Relaxed surfaces of Ti4Zn2O (Fd-3m)

Miller indices refer to the conventional cell with roughly a = 11.6 Å. A slab's termination, or an adsorbate's site, needn't be the most stable one. Unless it was free, the lattice is the bulk crystal's, which may come from another functional.

A (211) slab (20 O, 80 Ti and 40 Zn atoms), relaxed in r2SCAN with the first 47 atoms held:
140
Lattice="8.1646 0 0 0 19.9992 0 0 0 25.8587" pbc="T T F"
O 0 3.333 10.885
O 4.082 3.333 10.885
Ti 0 13.333 10.885
Ti 4.082 13.333 10.885
Ti 0.542 1.276 11.198
Ti 3.54 1.276 11.198
Zn 0.588 8.093 11.225
Zn 3.495 8.093 11.225
Ti 0.542 16.275 11.198
Ti 3.54 16.275 11.198
Ti 6.123 2.942 11.438
Ti 6.123 7.942 11.438
Zn 6.123 14.759 11.385
O 2.041 0 12.064
Ti 6.123 0 12.064
Zn 2.041 5.72 12.064
Ti 2.041 10 12.064
O 6.123 10 12.064
Zn 2.041 14.279 12.064
Zn 6.123 5.24 12.743
Ti 6.123 12.057 12.69
Ti 6.123 17.057 12.69
Ti 0.542 3.724 12.929
Ti 3.54 3.724 12.929
Zn 0.588 11.906 12.903
Zn 3.495 11.906 12.903
Ti 0.542 18.723 12.929
Ti 3.54 18.723 12.929
Ti 0 6.666 13.242
Ti 4.082 6.666 13.242
O 0 16.666 13.242
O 4.082 16.666 13.242
Zn 4.67 1.427 13.582
Zn 7.577 1.427 13.582
Ti 4.624 9.609 13.555
Ti 7.623 9.609 13.555
Ti 4.624 14.609 13.555
Ti 7.623 14.609 13.555
Zn 2.041 8.093 13.742
Ti 2.041 1.276 13.795
Ti 2.041 16.275 13.795
O 2.041 3.333 14.421
Ti 6.123 3.333 14.421
Zn 6.123 7.613 14.421
Ti 2.041 13.333 14.421
O 6.123 13.333 14.421
Zn 6.123 19.052 14.421
Zn 2.041 18.676 6.964
Ti 6.123 12.824 7.14
Zn 2.041 7.454 7.285
Ti 2.041 3.393 7.51
O 2.041 12.96 7.687
O 6.123 3.466 7.771
Zn 0.574 5.411 8.03
Zn 3.509 5.411 8.03
Zn 6.123 18.616 8.03
Ti 6.123 10.363 8.122
Ti 6.123 5.323 8.155
Ti 0.482 11.982 8.261
Ti 3.6 11.982 8.261
Ti 0.519 17.094 8.424
Ti 3.563 17.094 8.424
Ti 0.221 19.889 8.491
Ti 3.861 19.889 8.491
O 4.136 9.976 8.607
O 8.111 9.976 8.607
Zn 4.777 14.615 8.645
Zn 7.47 14.615 8.645
Ti 4.602 3.031 8.871
Ti 7.645 3.031 8.871
Ti 4.641 7.988 8.899
Ti 7.606 7.988 8.899
Zn 2.041 1.48 8.994
Ti 2.041 14.436 9.005
Ti 2.041 9.513 9.099
Zn 6.123 0.819 9.582
Ti 2.041 6.711 9.641
O 6.123 6.7 9.7
Zn 6.123 12.43 9.667
O 2.041 16.615 9.745
Ti 6.123 16.645 9.675
Ti 2.041 3.747 10.332
Zn 2.041 11.867 10.405
Ti 2.041 18.733 10.359
Zn 4.678 18.588 10.531
Zn 7.569 18.588 10.531
Ti 4.606 5.422 10.565
Ti 7.641 5.422 10.565
Ti 4.627 10.395 10.62
Ti 7.62 10.395 10.62
Ti 2.041 10.435 14.974
Ti 2.041 5.375 15.068
Zn 2.041 18.532 15.1
Zn 4.747 5.306 15.313
Zn 7.5 5.306 15.313
Ti 4.674 12.086 15.344
Ti 7.573 12.086 15.344
Ti 4.619 17.053 15.27
Ti 7.628 17.053 15.27
O 0.015 10.011 15.542
O 4.067 10.011 15.542
Ti 0.079 0.015 15.705
Ti 4.003 0.015 15.705
Ti 0.536 2.932 15.858
Ti 3.546 2.932 15.858
Ti 0.497 7.941 15.908
Ti 3.585 7.941 15.908
Zn 6.123 1.433 16.046
Ti 6.123 14.649 16.036
Zn 0.607 14.713 16.022
Zn 3.475 14.713 16.022
Ti 6.123 9.672 16.052
O 6.123 16.69 16.727
O 2.041 6.726 16.755
Zn 2.041 12.521 16.922
Ti 2.041 16.714 16.879
Ti 6.123 6.822 16.98
Zn 2.041 0.83 17.328
Ti 6.123 18.838 17.266
Ti 6.123 3.871 17.374
Ti 0.633 10.318 17.471
Ti 3.449 10.318 17.471
Ti 0.561 5.475 17.578
Ti 3.522 5.475 17.578
O 4.1 3.483 17.945
O 8.147 3.483 17.945
Ti 4.602 13.207 17.868
Ti 7.645 13.207 17.868
Zn 0.631 18.713 17.978
Zn 3.452 18.713 17.978
Ti 4.624 1.464 18.114
Ti 7.623 1.464 18.114
Ti 2.041 3.272 18.122
Ti 4.643 16.172 18.051
Ti 7.604 16.172 18.051
Ti 2.041 8.11 18.315
Zn 6.123 10.972 18.331
Zn 2.041 14.573 18.402
Zn 4.798 8.383 18.554
Zn 7.449 8.383 18.554

A (511) slab (20 O, 80 Ti and 40 Zn atoms), relaxed in r2SCAN with the first 40 atoms held:
140
Lattice="8.1646 0 0 -4.0823 21.2123 0 0 0 25.8107" pbc="T T F"
Ti 6.123 4.112 11.143
Ti 0.542 18.334 11.369
Ti 3.54 18.334 11.369
Zn 2.041 1.285 11.479
O 0 3.928 11.794
O 4.082 3.928 11.794
Ti -2.041 14.534 11.794
O 2.041 14.534 11.794
Zn 6.123 6.571 12.11
Ti 0.542 10.735 12.22
Ti 3.54 10.735 12.22
Ti 2.041 3.744 12.445
Zn -0.588 16.385 12.75
Zn 4.67 16.385 12.75
Ti 4.624 2.093 12.775
Ti 7.623 2.093 12.775
Ti 2.041 20.611 12.81
Zn 2.041 6.345 12.91
Ti 0 7.856 12.905
Ti 4.082 7.856 12.905
Zn 6.123 9.368 12.901
Ti -2.041 18.463 12.905
O 2.041 18.463 12.905
Ti 0.542 13.62 13.036
Ti 3.54 13.62 13.036
Ti 2.041 16.314 13.001
Zn -3.495 20.54 13.061
Zn -0.588 20.54 13.061
Ti -2.041 11.969 13.365
Ti -0.542 4.978 13.591
Ti 4.624 4.978 13.591
Zn 2.041 9.142 13.701
Ti 2.041 1.178 14.016
O 6.123 1.178 14.016
O 0 11.785 14.016
O 4.082 11.785 14.016
Zn -2.041 14.427 14.332
Ti 0.542 18.591 14.442
Ti 3.54 18.591 14.442
Ti 2.041 11.6 14.668
Zn 2.041 11.385 7.233
Ti 2.041 19.354 7.309
Zn 2.041 15.393 7.47
O -2.041 20.075 7.81
Ti -0.491 16.365 7.956
Ti 4.574 16.365 7.956
Zn 4.891 0.489 8.168
Zn 7.356 0.489 8.168
Ti 6.123 9.32 8.239
Zn -0.587 4.967 8.414
Zn 4.669 4.967 8.414
Zn -2.041 12.062 8.419
Ti 0.522 13.472 8.445
Ti 3.56 13.472 8.445
Ti 6.123 2.882 8.496
Ti 0.596 7.649 8.477
Ti 3.487 7.649 8.477
Ti 2.041 4.76 8.623
Ti -3.523 19.124 8.613
Ti -0.559 19.124 8.613
Ti 2.041 0.602 8.714
O 2.041 2.721 8.742
Zn -2.041 14.513 9.09
Ti 2.041 17.391 9.067
Ti 0.528 10.527 9.233
Ti 3.555 10.527 9.233
Ti 6.123 6.732 9.437
O 2.041 6.644 9.638
O -0.011 17.287 9.667
O 4.093 17.287 9.667
Zn 2.041 19.888 9.806
Ti 0.463 2.884 9.966
Ti 3.619 2.884 9.966
Ti -2.041 17.113 10.292
Ti 0.586 15.385 10.505
Ti 3.496 15.385 10.505
Ti 4.12 0.044 10.616
Ti 8.127 0.044 10.616
Zn 6.123 1.56 10.638
Zn -0.633 8.563 10.555
Zn 4.715 8.563 10.555
O 2.041 10.591 10.733
Ti -2.041 10.695 10.666
Ti 2.041 12.726 10.702
Zn -0.559 12.757 10.718
Zn 4.641 12.757 10.718
Ti 0.52 5.765 10.806
Ti 3.562 5.765 10.806
Ti 2.041 8.455 10.838
Zn -2.041 19.776 10.764
Ti 6.123 7.229 15.049
Ti -0.52 9.948 15.001
Ti 4.603 9.948 15.001
Zn 0.552 2.97 15.106
Zn 3.531 2.97 15.106
Ti 6.123 2.971 15.118
O 6.123 5.099 15.128
Zn -2.041 17.172 15.107
Ti 2.041 5.022 15.155
Zn 0.643 7.16 15.222
Zn 3.44 7.16 15.222
Zn 2.041 14.17 15.166
Ti 0.048 15.712 15.226
Ti 4.034 15.712 15.226
Ti 4.659 0.321 15.271
Ti 7.588 0.321 15.271
Ti -2.041 19.862 15.489
Ti -0.459 12.819 15.815
Ti 4.541 12.819 15.815
O -0.022 19.683 16.123
O 4.105 19.683 16.123
O 6.123 9.084 16.192
Zn 2.041 17.08 16.243
Ti 2.041 9.053 16.287
Zn 2.041 1.231 16.683
Ti -0.552 5.217 16.727
Ti 4.634 5.217 16.727
Ti 2.041 19.667 16.681
O -2.041 12.979 17.056
Ti -2.041 14.982 17.072
Ti -0.546 17.902 17.097
Ti 4.628 17.902 17.097
Ti -2.041 10.959 17.18
Ti 4.585 2.069 17.346
Ti 7.662 2.069 17.346
Ti 2.041 12.88 17.323
Zn 2.041 3.648 17.372
Ti -0.564 8.082 17.365
Ti 4.646 8.082 17.365
Zn 0.595 10.767 17.391
Zn 3.487 10.767 17.391
Ti 2.041 6.466 17.582
Zn 0.78 15.235 17.665
Zn 3.302 15.235 17.665
Ti -3.542 20.595 17.839
Ti -0.54 20.595 17.839
O 0.15 6.477 18.083
O 3.932 6.477 18.083
Zn 6.123 0.267 18.504
Zn 6.123 3.779 18.614
